Relaxed surfaces of VB4 (Pnnm)

Miller indices refer to the conventional cell with roughly a = 4.8 Å, b = 5.6 Å, c = 2.9 Å. A slab's termination, or an adsorbate's site, needn't be the most stable one. Unless it was free, the lattice is the bulk crystal's, which may come from another functional.

A (110) slab (48 B and 12 V atoms), relaxed in r2SCAN with the first 28 atoms held:
60
Lattice="5.8052 0 0 0 7.3741 0 0 0 25.5406" pbc="T T F"
B 0 2.932 10.933
B 2.903 2.932 10.933
B 1.451 6.754 10.954
B 4.354 6.754 10.954
B 1.451 1.826 11.196
B 4.354 1.826 11.196
B 0 5.648 11.216
B 2.903 5.648 11.216
B 0 4.245 12.303
B 2.903 4.245 12.303
B 1.451 0.56 12.439
B 4.354 0.56 12.439
V 0 2.198 12.901
V 2.903 2.198 12.901
V 1.451 5.885 12.901
V 4.354 5.885 12.901
B 1.451 3.836 13.364
B 4.354 3.836 13.364
B 0 0.151 13.5
B 2.903 0.151 13.5
B 1.451 2.571 14.607
B 4.354 2.571 14.607
B 0 6.123 14.587
B 2.903 6.123 14.587
B 1.451 5.016 14.849
B 4.354 5.016 14.849
B 0 1.464 14.869
B 2.903 1.464 14.869
B 5.735 5.327 7.353
B 4.571 6.412 7.472
B 5.723 3.699 7.639
B 5.635 2.096 7.655
B 4.448 0.635 8.014
B 4.258 4.809 7.975
B 2.774 4.268 8.409
B 1.167 4.783 8.48
B 0.068 1.119 8.916
B 2.939 1.129 8.937
V 1.416 2.735 9.194
V 4.226 2.8 9.174
V 2.95 6.347 9.177
V 5.794 6.418 9.242
B 1.498 0.588 9.662
B 4.395 0.653 9.831
B 0.186 4.342 10.001
B 2.864 4.337 10.132
B 2.889 0.065 15.745
B 4.366 3.752 15.89
B 5.802 0.096 16.102
B 1.454 3.789 16.228
V 1.51 1.665 16.569
V 4.296 1.724 16.612
V 2.958 5.411 16.604
V 5.747 5.351 16.57
B 1.465 6.973 16.882
B 4.339 7.014 16.902
B 2.918 3.33 17.002
B 5.792 3.287 16.99
B 2.896 0.16 17.497
B 4.358 3.857 17.6
